Relaxed surfaces of Bi2S2Se (Pnma)

Miller indices refer to the conventional cell with roughly a = 11.4 Å, b = 4.0 Å, c = 11.3 Å. A slab's termination, or an adsorbate's site, needn't be the most stable one. Unless it was free, the lattice is the bulk crystal's, which may come from another functional.

A (100) slab (8 Bi, 8 S and 4 Se atoms), relaxed in r2SCAN+D4:
20
Lattice="4.0422 0 0 0 11.2767 0 0 0 25.1596" pbc="T T F"
S 3.032 7.813 7.156
Bi 1.011 6.196 7.893
S 1.011 10.742 8.152
Se 3.032 4.037 9.007
Bi 3.032 9.517 9.329
Bi 1.011 1.887 9.978
Se 1.011 7.134 10.385
S 3.032 0.544 11.15
Bi 3.032 5.134 11.523
S 1.011 3.379 12.184
S 3.032 9.018 12.976
Bi 1.011 10.773 13.637
S 1.011 6.182 14.01
Se 3.032 1.495 14.775
Bi 3.032 7.525 15.181
Bi 1.011 3.878 15.831
Se 1.011 9.675 16.153
S 3.032 5.104 17.007
Bi 3.032 0.557 17.267
S 1.011 2.174 18.004

A (011) slab (24 Bi, 24 S and 12 Se atoms), relaxed in r2SCAN+D4:
60
Lattice="11.5396 0 0 0 11.9793 0 0 0 24.9878" pbc="T T F"
Se 0.769 3.156 7.054
Se 5.001 9.145 7.054
S 4.361 2.233 7.696
S 1.409 8.223 7.696
Bi 9.862 2.33 7.839
Bi 7.447 8.32 7.839
S 3.288 5.554 8.438
S 2.482 11.544 8.438
Bi 0.661 5.652 8.497
Bi 5.109 11.642 8.497
S 9.185 4.558 8.865
S 8.125 10.548 8.865
Bi 5.709 3.838 9.121
Bi 0.061 9.827 9.121
Bi 2.065 1.922 9.44
Bi 3.705 7.911 9.44
Se 10.9 1.102 9.988
S 7.209 1.824 10.013
Se 6.41 7.091 9.988
S 10.1 7.814 10.013
Se 0.676 4.532 11.117
Se 5.094 10.522 11.117
S 4.35 3.572 11.314
S 1.42 9.562 11.314
Bi 9.61 3.651 11.403
Bi 7.699 9.641 11.403
S 2.46 0.964 12.183
Bi 6.021 1.273 12.245
S 3.309 6.954 12.183
Bi 11.289 7.263 12.245
Bi 5.519 5.547 12.743
Bi 0.251 11.536 12.743
S 9.079 5.856 12.805
S 8.23 11.846 12.805
Bi 1.929 3.169 13.585
Bi 3.841 9.158 13.585
S 7.19 3.248 13.674
S 10.119 9.237 13.674
Se 10.863 2.288 13.87
Se 6.446 8.277 13.87
S 4.331 4.996 14.975
Se 0.64 5.718 15
S 1.439 10.985 14.975
Se 5.13 11.708 15
Bi 9.475 4.898 15.548
Bi 7.835 10.888 15.548
Bi 5.831 2.982 15.866
Bi 11.479 8.972 15.866
S 2.355 2.262 16.123
S 3.415 8.251 16.123
Bi 10.878 1.168 16.491
Bi 6.431 7.158 16.491
S 8.251 1.266 16.55
S 9.058 7.256 16.55
Bi 1.677 4.49 17.149
Bi 4.092 10.48 17.149
S 7.179 4.587 17.292
S 10.13 10.576 17.292
Se 10.771 3.664 17.934
Se 6.538 9.654 17.934

A (101) slab (16 Bi, 16 S and 8 Se atoms), relaxed in r2SCAN+D4:
40
Lattice="4.0422 0 0 0 16.1346 0 0 0 31.6937" pbc="T T F"
S 1.011 11.402 8.507
S 3.032 15.539 8.529
S 3.032 3.054 9.095
Bi 1.011 4.696 9.453
Bi 3.032 12.807 9.555
Bi 1.011 0.365 10.008
Se 3.032 7.128 10.247
Bi 1.011 9.372 10.739
Se 1.011 14.173 11.446
S 3.032 10.963 11.7
S 1.011 4.413 12.016
Se 3.032 1.156 12.463
Bi 3.032 6.162 12.822
Se 1.011 8.33 13.344
Bi 3.032 14.834 13.585
S 1.011 12.183 14.448
Bi 3.032 10.401 14.474
Bi 1.011 2.095 14.639
S 1.011 4.974 15.242
S 1.011 15.583 15.28
S 3.032 7.69 16.414
S 3.032 2.164 16.452
Bi 3.032 5.043 17.055
S 3.032 11.09 17.245
Bi 1.011 12.872 17.22
Bi 1.011 8.439 18.109
Se 3.032 14.942 18.35
Bi 1.011 0.976 18.871
Se 1.011 5.982 19.23
S 3.032 2.725 19.678
S 1.011 12.309 19.994
Se 3.032 9.099 20.247
Bi 3.032 13.901 20.955
Se 1.011 0.01 21.446
Bi 3.032 6.773 21.685
Bi 1.011 10.465 22.138
Bi 3.032 2.442 22.241
S 1.011 4.084 22.599
S 1.011 7.733 23.164
S 3.032 11.871 23.187

A (201) slab (24 Bi, 24 S and 12 Se atoms), relaxed in r2SCAN+D4:
60
Lattice="4.0422 0 0 0 25.3341 0 0 0 29.6655" pbc="T T F"
Se 3.032 21.967 7.317
Bi 1.011 8.985 8.369
Bi 1.011 13.773 8.387
S 3.032 7.303 8.486
Se 3.032 11.452 8.465
S 3.032 15.577 8.484
S 1.011 0.945 8.561
S 3.032 3.937 8.972
Bi 1.011 23.492 9.014
Bi 3.032 20.064 9.119
Bi 3.032 1.556 10.216
Bi 1.011 5.182 10.279
S 1.011 21.063 10.515
S 1.011 17.642 10.64
S 3.032 23.959 10.772
S 1.011 9.374 10.92
Se 1.011 13.521 11.056
Bi 3.032 11.26 11.198
Bi 3.032 16.011 11.195
Se 1.011 3.147 12.103
Se 3.032 6.444 12.353
Bi 1.011 19.101 13.337
Bi 1.011 23.764 13.359
Se 3.032 21.446 13.572
S 3.032 0.257 13.675
S 1.011 10.992 13.818
S 3.032 17.372 13.759
Bi 3.032 4.327 14.05
Bi 1.011 7.934 14.189
S 3.032 14.019 14.209
S 1.011 5.585 15.457
Bi 3.032 11.67 15.476
Bi 1.011 15.278 15.615
S 3.032 8.612 15.848
S 1.011 2.232 15.906
S 1.011 19.347 15.99
Se 1.011 23.492 16.094
Bi 3.032 0.503 16.329
Bi 3.032 21.175 16.307
Se 1.011 13.161 17.312
Se 3.032 16.458 17.562
Bi 1.011 3.594 18.471
Bi 1.011 8.345 18.468
Se 3.032 6.083 18.61
S 3.032 10.231 18.746
S 1.011 20.98 18.894
S 3.032 1.963 19.026
S 3.032 23.876 19.151
Bi 3.032 14.423 19.386
Bi 1.011 18.049 19.45
Bi 1.011 24.875 20.547
S 1.011 15.667 20.694
Bi 3.032 21.447 20.651
S 3.032 18.659 21.105
S 1.011 4.027 21.181
Se 1.011 8.152 21.2
S 1.011 12.302 21.179
Bi 3.032 5.831 21.279
Bi 3.032 10.62 21.297
Se 1.011 22.972 22.348

A (112) slab (32 Bi, 32 S and 16 Se atoms), relaxed in r2SCAN+D4 with the first 34 atoms held:
80
Lattice="12.2271 0 0 -2.6727 13.6154 0 0 0 27.5323" pbc="T T F"
S 9.884 1.974 11.442
S 10.21 5.56 11.74
Bi 0.238 10.62 11.855
Se 1.152 3.402 11.954
Bi 8.08 3.889 11.969
Se 6.598 6.65 12.06
Bi 8.976 7.966 12.175
Bi 4.787 9.137 12.197
Se 7.166 10.453 12.313
Se 3.057 0.085 12.418
Bi 5.683 13.213 12.404
Bi 1.298 6.483 12.517
S 3.553 11.543 12.633
S 6.552 1.514 12.93
Bi 3.531 3.02 13.219
S 8.998 13.592 13.549
S 1.765 8.844 13.703
S -1.566 10.396 13.829
S 3.429 5.648 13.983
Bi 11.569 2.605 14.313
S 8.547 4.111 14.602
S 8.874 7.698 14.899
Bi -1.098 12.758 15.015
Se -0.184 5.54 15.114
Bi 6.743 6.027 15.129
Se 5.261 8.788 15.219
Bi 7.64 10.104 15.335
Bi 3.451 11.274 15.357
Se 5.829 12.591 15.472
Bi 7.02 1.736 15.563
Se 1.72 2.223 15.578
Bi -0.038 8.621 15.677
S 4.889 0.065 15.793
S 5.216 3.652 16.09
S -0.588 9.242 7.24
S 0.864 5.993 7.851
Bi -0.669 11.623 8.046
S 11.535 3.325 8.624
S 8.528 13.361 8.638
Bi 1.386 8.309 8.696
Se 2.472 1.266 8.776
Bi 9.544 1.649 8.888
Se 7.872 4.446 8.891
Bi 10.435 5.614 9.027
Se 8.471 8.316 9.121
Se 1.725 11.555 9.247
Bi 6.333 6.777 9.322
Bi 2.354 4.207 9.559
S 4.852 9.338 9.577
Bi 6.983 10.954 9.551
S 5.157 12.958 9.886
Bi 4.634 0.643 10.255
S -1.909 11.368 10.405
S 3.062 6.663 10.633
S -0.271 8.251 10.751
Bi 0.581 0.407 10.876
S 4.701 3.477 10.874
S 10.399 2.148 16.658
Bi 2.291 5.218 16.656
S 0.471 10.99 16.782
S 9.365 12.577 16.899
S 2.109 7.872 17.127
Bi 10.466 4.982 17.277
S 7.27 6.283 17.646
Bi 0.519 1.419 17.973
Bi 5.444 8.286 17.982
S 7.575 9.903 17.955
Bi 6.094 12.464 18.21
Se 10.702 7.686 18.285
Se 3.956 10.925 18.412
Bi 4.664 0.012 18.505
Se 7.228 1.179 18.641
Bi 5.556 3.977 18.644
Se 0.4 4.36 18.757
Bi -1.186 10.932 18.836
S 3.565 2.3 18.909
S 3.899 5.879 18.895
Bi 0.869 7.618 19.486
S -0.665 13.248 19.682
S 0.788 9.999 20.292

A (212) slab (32 Bi, 32 S and 16 Se atoms), relaxed in r2SCAN+D4 with the first 26 atoms held:
80
Lattice="13.8753 0 0 4.7105 13.279 0 0 0 27.4909" pbc="T T F"
S 11.348 2.515 11.696
Se 15.469 12.062 11.946
Bi 8.21 12.564 11.968
Bi 12.475 12.643 12.668
Se 5.216 13.146 12.69
S 4.626 9.413 12.94
Bi 5.832 3.262 13.294
S 13.842 6.959 13.422
S 3.233 2.432 13.539
Se 8.621 4.555 13.469
S 8.082 10.334 13.454
Bi 11.615 5.473 13.6
Bi 11.592 0.677 13.713
Bi 15.902 9.625 13.778
Bi 2.004 4.83 13.891
Se 4.999 5.748 14.022
S 10.386 7.871 13.952
S 10.247 13.248 14.037
S 13.652 3.344 14.069
Bi 7.787 7.041 14.197
S 8.993 0.89 14.551
Se 13.114 10.436 14.801
Bi 5.855 10.939 14.822
Bi 10.119 11.017 15.523
Se 16.736 11.52 15.545
S 16.146 7.788 15.795
S 9.423 12.21 7.256
Bi 7.097 12.728 8.12
S 13.133 12.532 8.341
Bi 6.157 0.257 8.946
Se 13.062 0.294 9.028
Se 2.95 1.435 9.795
Bi 10.034 0.653 9.892
S 6.966 10.939 10.074
Se 11.035 6.078 10.649
S 5.642 3.994 10.808
Bi 8.345 4.956 10.766
Bi 14.087 7.267 10.841
S 10.394 11.757 10.785
Bi 14.025 1.957 10.883
S 16.291 8.518 10.93
Bi 4.412 11.216 10.863
Se 7.341 7.364 11.067
S 12.765 9.486 11.075
S 7.891 1.524 11.232
S 2.152 4.904 11.31
Bi 4.403 6.389 11.347
Bi 10.367 8.618 11.37
S 5.717 8.795 16.27
Bi 3.479 1.545 16.357
S 11.676 5.524 16.367
S 0.88 0.839 16.513
Se 6.427 3.003 16.57
Bi 9.479 4.102 16.644
Bi 13.33 8.367 16.588
Bi 13.555 3.304 16.785
S 8.118 6.452 16.772
S 7.921 11.763 16.806
Bi 13.881 12.428 16.772
S 11.318 1.887 16.915
Se 2.732 4.208 16.953
Bi 5.596 5.595 17.165
S 11.264 12.615 17.357
Bi 17.241 9.593 17.475
Se 10.753 8.854 17.747
Bi 7.642 9.762 18.51
Se 14.411 9.966 18.454
Bi 0.806 0.061 19.119
S 9.193 4.171 19.197
S 8.785 0.535 19.277
Se 3.943 1.381 19.272
Bi 6.991 2.74 19.261
S 16.93 12.672 19.336
S 5.435 10.555 19.428
Bi 11.32 10.898 19.385
Bi 11.066 1.683 19.505
Bi 2.861 3.747 19.645
S 5.58 5.126 19.666
Se 14.07 2.829 19.777
S 8.97 11.119 20.287

A (113) slab (32 Bi, 32 S and 16 Se atoms), relaxed in r2SCAN+D4 with the first 31 atoms held:
80
Lattice="12.2271 0 0 -4.0091 16.067 0 0 0 25.5288" pbc="T T F"
S -1.566 13.002 10.811
S 1.765 11.455 10.992
Bi 8.356 2.134 11.536
Se 3.057 2.614 11.455
Bi -1.098 15.551 11.509
S 6.552 4.116 11.676
Bi 3.531 5.65 11.663
S 3.429 8.377 11.895
Se 5.829 15.476 11.99
S 6.226 0.541 12.09
Bi 3.451 14.163 12.136
Bi 7.64 13.012 12.344
S 8.874 10.567 12.39
Se 5.261 11.698 12.49
S -0.556 2.731 12.585
Bi -0.658 5.458 12.817
S 8.547 6.992 12.804
Bi 6.743 8.974 12.944
Se -0.184 8.493 13.025
Bi -0.038 11.624 12.971
S -2.902 15.719 13.488
S 0.429 14.173 13.669
Se 1.72 5.332 14.133
Bi 1.574 2.201 14.186
Bi 7.02 4.852 14.214
Bi 2.195 8.367 14.34
S 5.216 6.834 14.353
S 2.092 11.094 14.572
Se 8.502 2.127 14.668
Bi 6.123 0.814 14.813
S 4.889 3.259 14.767
S -1.897 13.43 7.156
Bi -1.97 15.921 7.543
Se 2.53 3.122 7.669
Bi 2.713 6.248 7.993
S 2.899 8.831 8.244
S -0.514 10.356 8.234
Bi 0.044 12.763 8.745
Se 0.428 15.989 8.719
S 8.125 1.501 9.079
Bi 4.669 2.683 9.198
Bi 5.574 15.337 9.225
S 4.806 5.68 9.312
Se 7.072 12.702 9.273
S 3.496 13.877 9.516
S 10.215 7.859 9.667
Bi 9.04 10.151 9.723
S 0.712 0.038 9.846
Se 6.579 8.904 9.779
Bi 4.96 11.15 9.798
Bi 1.057 9.123 10.01
Bi 0.638 2.779 10.119
Se 1.156 5.812 10.248
Bi 8.312 6.219 10.311
S 9.997 4.345 10.53
S 7.568 13.179 15.049
S 10.381 5.441 15.21
Se 4.058 14.409 15.177
Bi 6.58 15.599 15.178
Bi -1.818 8.464 15.256
S 7.287 9.508 15.547
Se -1.533 11.219 15.773
Bi 5.386 11.336 15.824
Bi -1.126 14.479 15.759
S 3.41 0.834 16.076
S 0.049 2.391 16.234
Bi 0.392 5.087 16.523
Se 0.289 8.011 16.844
S 3.735 9.36 16.761
Bi 5.383 7.445 16.865
Bi 0.9 11.184 16.912
Bi 8.859 2.452 17.331
S 0.915 13.732 17.289
Bi 4.802 3.542 17.372
Se 7.201 4.817 17.396
S 3.436 5.757 17.476
S 6.254 15.927 17.746
Se 6.677 1.063 17.844
Bi 4.119 14.399 17.909
S 5.533 12.231 18.184

A (013) slab (32 Bi, 32 S and 16 Se atoms), relaxed in r2SCAN+D4 with the first 40 atoms held:
80
Lattice="11.5396 0 0 0 16.5596 0 0 0 24.0658" pbc="T T F"
Bi 5.977 2.407 9.983
Bi 11.332 10.687 9.983
S 2.465 2.184 10.223
Se 0.655 7.684 10.243
S 3.305 10.463 10.223
Se 5.115 15.964 10.243
Bi 1.866 4.854 10.319
Bi 3.904 13.134 10.319
S 7.181 4.767 10.413
S 10.129 13.047 10.413
S 4.359 7.074 10.9
S 1.411 15.354 10.9
Bi 9.674 6.986 10.994
Bi 7.635 15.266 10.994
S 8.235 1.377 11.09
Se 10.885 4.156 11.07
S 9.075 9.657 11.09
Se 6.425 12.436 11.07
Bi 0.208 1.154 11.33
Bi 5.562 9.434 11.33
Bi 5.977 5.367 12.735
Bi 11.332 13.647 12.735
Se 5.115 2.365 12.996
S 2.465 5.144 12.976
Se 0.655 10.645 12.996
S 3.305 13.424 12.976
Bi 1.866 7.815 13.071
Bi 3.904 16.094 13.071
S 7.181 7.727 13.166
S 10.129 16.007 13.166
Bi 7.635 1.667 13.747
S 1.411 1.754 13.653
Bi 9.674 9.946 13.747
S 4.359 10.034 13.653
S 8.235 4.337 13.843
Se 10.885 7.116 13.822
S 9.075 12.617 13.843
Se 6.425 15.396 13.822
Bi 0.208 4.114 14.083
Bi 5.562 12.394 14.083
Se 0.571 4.715 7.505
S 3.169 7.618 7.451
Se 5.199 12.995 7.505
S 2.6 15.898 7.451
Bi 11.379 7.651 7.592
Bi 5.931 15.931 7.592
Bi 1.892 1.818 7.687
S 6.876 1.848 7.665
Bi 3.878 10.098 7.687
S 10.433 10.127 7.665
Se 10.871 1.181 8.248
Se 6.438 9.461 8.248
S 9.107 6.703 8.434
S 8.202 14.983 8.434
Bi 9.835 3.79 8.545
S 4.125 4.176 8.519
Bi 7.475 12.07 8.545
S 1.645 12.455 8.519
Bi 5.265 6.399 8.553
Bi 0.504 14.679 8.553
Bi 11.035 0.122 15.512
S 9.895 2.345 15.547
Bi 4.065 2.731 15.521
Bi 6.274 8.402 15.512
S 7.415 10.625 15.547
Bi 1.705 11.01 15.521
S 2.432 8.098 15.631
S 3.338 16.377 15.631
Se 5.101 5.34 15.818
Se 0.668 13.62 15.818
S 1.106 4.673 16.401
Bi 7.662 4.703 16.379
S 4.663 12.953 16.401
Bi 9.647 12.983 16.379
Bi 0.161 7.15 16.474
Bi 5.609 15.43 16.474
Se 6.341 1.806 16.561
S 8.37 7.183 16.615
Se 10.969 10.086 16.561
S 8.939 15.462 16.615

A (111) slab (24 Bi, 24 S and 12 Se atoms), relaxed in r2SCAN+D4 with the first 24 atoms held:
60
Lattice="11.9793 0 0 1.364 12.1508 0 0 0 24.8685" pbc="T T F"
Se 5.018 3.857 10.411
S 10.164 4.67 10.36
Se 1.505 2.335 10.844
S 8.339 1.523 10.894
Bi 1.815 9.272 10.987
S 12.371 11.575 11.21
S 4.174 7.47 11.284
S 5.017 0.222 11.473
Se 11.008 8.093 11.808
Bi 2.47 4.621 11.962
Bi 10.698 2.795 12.204
Bi 10.043 10.595 12.268
Bi 8.46 6.557 12.6
Bi 6.441 2.206 12.664
Bi 2.689 0.38 12.907
Se 7.495 9.059 13.061
S 12.122 4.779 13.396
S 2.349 9.682 13.585
S 6.132 5.577 13.659
Bi 4.708 7.88 13.881
Se 3.654 2.666 14.025
S 8.8 3.478 13.974
S 6.975 0.331 14.508
Se 0.141 1.144 14.458
Se 2.797 3.551 7.114
S 9.781 2.389 7.453
Bi 3.219 10.474 7.592
S 0.536 0.778 7.743
S 6.385 1.414 7.798
S 5.037 8.436 7.754
Se 12.769 9.37 7.991
Bi 12.264 3.363 8.517
Bi 3.745 5.592 8.578
Bi 11.611 11.969 8.62
Bi 7.945 3.241 8.961
Bi 4.266 1.57 9.11
Bi 9.887 7.781 9.318
Se 8.973 10.263 9.42
S 1.487 5.893 9.793
S 7.541 6.801 10.016
Bi 5.967 9.05 10.034
S 3.717 10.902 10.088
S 2.806 6.25 14.78
Bi 12.536 8.102 14.835
S 10.962 10.35 14.853
S 5.036 11.258 15.075
Se 9.529 6.889 15.449
Bi 8.616 9.37 15.55
Bi 0.893 3.431 15.759
Bi 9.194 1.76 15.907
Bi 6.891 5.182 16.248
Bi 2.778 11.559 16.291
Bi 4.875 1.638 16.352
Se 5.733 7.782 16.877
S 10.753 3.587 17.071
S 4.624 4.223 17.125
S 1.486 8.715 17.114
Bi 3.304 6.678 17.276
S 7.358 2.612 17.416
Se 2.363 1.45 17.754

A (311) slab (32 Bi, 32 S and 16 Se atoms), relaxed in r2SCAN+D4 with the first 33 atoms held:
80
Lattice="11.9793 0 0 4.092 16.2319 0 0 0 27.3951" pbc="T T F"
Se 2.869 8.852 11.382
S 2.349 3.33 11.697
Se 6.382 10.407 11.672
Bi 0.451 1.443 11.893
S 11.528 11.157 11.988
S 14.85 12.579 12.05
Se 9.644 0.022 12.103
Bi 11.188 14.526 12.129
Bi 4.053 6.183 12.358
S 8.86 13.176 12.64
Bi 12.062 8.657 12.804
Bi 7.805 7.925 12.954
S 11.007 3.406 13.118
Bi 3.834 10.4 13.4
Bi 8.679 2.057 13.63
Se 6.131 0.329 13.655
S 5.017 4.003 13.709
S 8.339 5.426 13.77
Bi 7.436 15.14 13.865
Se 13.484 6.176 14.087
S 5.538 13.253 14.062
S 0.985 0.653 14.402
Se 5.018 7.731 14.377
Bi 15.158 14.998 14.599
S 10.164 8.481 14.693
S 13.486 9.903 14.755
Bi 9.824 11.85 14.834
Se 12.372 13.578 14.808
Bi 2.689 3.506 15.063
S 7.496 10.5 15.345
Bi 10.698 5.981 15.51
Bi 6.441 5.249 15.659
S 9.643 0.73 15.823
S 7.565 2.225 7.111
S 7.813 9.038 8.175
Bi 5.99 3.828 8.461
S 11.673 9.644 8.534
S 4.099 2.086 8.562
Se 4.117 11.414 8.573
Bi 8.463 1.152 9.198
Se 11.019 2.605 9.348
Bi 1.901 4.279 9.309
S 3.9 5.781 9.356
Bi 5.657 8.857 9.487
Bi 9.531 10.108 9.824
S 10.272 15.622 9.942
Bi 13.438 10.895 10.029
S 12.373 6.073 10.425
Bi 5.07 12.68 10.674
Se 7.291 3.031 10.807
Bi 10.273 4.712 10.865
Bi 4.619 1.327 10.983
S 6.403 6.725 11.076
S 9.74 7.898 11.183
S 6.77 15.747 11.379
Bi 2.406 7.772 16.065
Bi 11.427 15.718 16.303
S 3.642 1.3 16.358
S 6.958 2.776 16.455
Se 8.876 13.912 16.468
S 3.983 10.753 16.565
Bi 5.872 12.406 16.609
Se 12.078 3.342 16.886
Bi 13.755 12.503 17.08
Se 3.723 4.984 17.189
S 3.632 14.31 17.167
S 8.743 6.076 17.33
S 12.159 7.113 17.491
Bi 8.502 9.394 17.495
Se 10.924 10.727 17.608
Bi 1.48 1.104 17.774
Bi 5.085 2.904 18.429
S 12.179 14.247 18.517
Bi 8.918 3.821 18.619
Bi 9.801 12.842 18.803
Bi 12.799 4.871 19.04
Se 7.366 11.168 19.107
Se 2.398 2.333 19.907
S 6.77 4.301 19.899
S 10.645 4.757 20.342

A (210) slab (32 Bi, 32 S and 16 Se atoms), relaxed in r2SCAN+D4 with the first 32 atoms held:
80
Lattice="11.2767 0 0 0 14.0897 0 0 0 27.6661" pbc="T T F"
Bi 1.899 1.996 11.469
Bi 3.739 9.041 11.469
S 9.05 5.693 11.591
S 7.865 12.738 11.591
Se 7.142 2.363 11.726
Se 9.773 9.407 11.726
Se 4.134 0.13 12.63
Se 1.504 7.175 12.63
S 3.411 3.845 12.764
S 2.227 10.89 12.764
Bi 9.378 0.497 12.886
Bi 7.537 7.541 12.886
Bi 10.798 5.024 13.59
Bi 6.117 12.069 13.59
S 0.607 1.822 13.815
S 5.031 8.867 13.815
S 6.246 5.396 13.851
S 10.669 12.441 13.851
Bi 5.16 2.194 14.076
Bi 0.478 9.239 14.076
Bi 3.739 6.722 14.78
Bi 1.899 13.767 14.78
S 9.05 3.373 14.902
S 7.865 10.418 14.902
Se 7.142 0.043 15.036
Se 9.773 7.088 15.036
Se 1.504 4.856 15.94
Se 4.134 11.901 15.94
S 3.411 1.526 16.075
S 2.227 8.571 16.075
Bi 7.537 5.222 16.197
Bi 9.378 12.267 16.197
S 10.735 2.787 7.336
S 6.18 9.832 7.336
Bi 10.492 0.122 8.09
Se 6.922 4.363 8.14
Bi 6.423 7.167 8.09
Se 9.993 11.408 8.14
S 7.979 0.882 8.308
Bi 1.96 4.229 8.34
S 8.936 7.927 8.308
Bi 3.678 11.274 8.34
Se 3.84 2.427 9.134
Se 1.798 9.471 9.134
S 3.524 6.18 9.195
S 2.114 13.225 9.195
Bi 9.076 3.149 9.283
Bi 7.839 10.194 9.283
Bi 6.238 0.268 10.342
Bi 10.677 7.313 10.342
S 0.614 4.177 10.518
Bi 5.117 4.523 10.494
S 5.024 11.222 10.518
Bi 0.522 11.568 10.494
S 10.815 0.487 10.646
S 6.1 7.532 10.646
S 5.177 6.731 17.02
S 0.462 13.776 17.02
S 6.252 3.041 17.148
S 10.663 10.086 17.148
Bi 10.755 2.695 17.172
Bi 6.16 9.74 17.172
Bi 0.6 6.95 17.324
Bi 5.039 13.995 17.324
Bi 3.438 4.069 18.383
Bi 2.2 11.114 18.383
S 9.163 1.038 18.471
Se 9.479 4.792 18.532
S 7.752 8.083 18.471
Se 7.436 11.837 18.532
Bi 7.598 2.989 19.326
Bi 9.317 10.034 19.326
S 2.341 6.336 19.358
S 3.298 13.381 19.358
Se 1.284 2.856 19.526
Se 4.355 9.9 19.526
Bi 0.785 0.051 19.576
Bi 4.854 7.096 19.576
S 5.096 4.431 20.33
S 0.542 11.476 20.33

A (012) slab (32 Bi, 32 S and 16 Se atoms), relaxed in r2SCAN+D4 with the first 32 atoms held:
80
Lattice="11.5396 0 0 0 13.8753 0 0 0 28.3085" pbc="T T F"
Se 5.115 3.117 11.635
Se 6.425 13.37 11.745
Bi 5.977 6.111 11.975
Bi 7.635 2.283 12.233
S 1.411 2.388 12.158
S 2.465 5.845 12.167
Bi 1.866 8.443 12.79
S 8.235 4.882 12.857
S 7.181 8.339 12.865
Bi 0.208 4.615 13.048
Se 0.655 11.232 13.278
Se 10.885 7.61 13.388
Bi 11.332 0.351 13.618
S 3.305 0.085 13.809
S 4.359 10.503 13.8
Bi 9.674 10.399 13.875
Bi 3.904 2.683 14.433
S 10.129 2.579 14.508
S 9.075 12.997 14.499
Bi 5.562 12.731 14.69
Se 5.115 5.472 14.921
Se 6.425 1.85 15.03
Bi 5.977 8.466 15.261
S 1.411 4.743 15.443
Bi 7.635 4.639 15.518
S 2.465 8.2 15.452
S 8.235 7.237 16.142
Bi 1.866 10.798 16.076
S 7.181 10.694 16.151
Bi 0.208 6.971 16.333
Se 0.655 13.587 16.563
Se 10.885 9.965 16.673
S 3.302 9.149 7.246
S 4.223 5.711 7.481
Bi 3.953 11.489 7.932
Bi 5.375 7.863 8.158
Se 5.1 0.717 8.326
Se 6.513 10.931 8.513
Bi 5.544 3.768 8.895
S 2.529 3.393 8.978
S 1.506 13.804 9.172
Bi 7.458 13.754 9.265
Bi 1.963 5.85 9.518
S 8.14 2.477 9.66
S 7.112 5.888 9.678
Bi 0.306 2.076 9.823
Se 0.624 8.855 9.944
Se 10.88 5.194 10.059
S 3.354 11.493 10.531
S 4.376 8.135 10.59
Bi 11.457 11.662 10.61
Bi 9.892 7.734 10.794
Bi 3.734 0.274 10.869
S 10.174 0.203 11.287
S 9.107 10.586 11.255
Bi 5.693 10.333 11.37
Bi 11.463 2.749 16.938
S 4.405 12.878 17.022
S 3.337 2.496 17.054
Bi 9.504 12.808 17.439
Bi 4.122 5.348 17.515
Bi 5.687 1.419 17.699
S 10.145 4.947 17.718
S 9.124 1.589 17.778
Se 5.11 7.887 18.25
Se 6.394 4.227 18.365
Bi 6.076 11.006 18.486
S 1.342 7.194 18.631
S 2.37 10.605 18.649
Bi 7.733 7.231 18.79
Bi 1.689 13.203 19.043
S 7.276 13.153 19.136
S 8.299 9.688 19.33
Bi 11.314 9.314 19.414
Se 0.743 2.151 19.796
Se 10.87 12.365 19.982
Bi 11.145 5.219 20.151
Bi 9.723 1.592 20.376
S 9.993 7.371 20.828
S 9.072 3.933 21.063
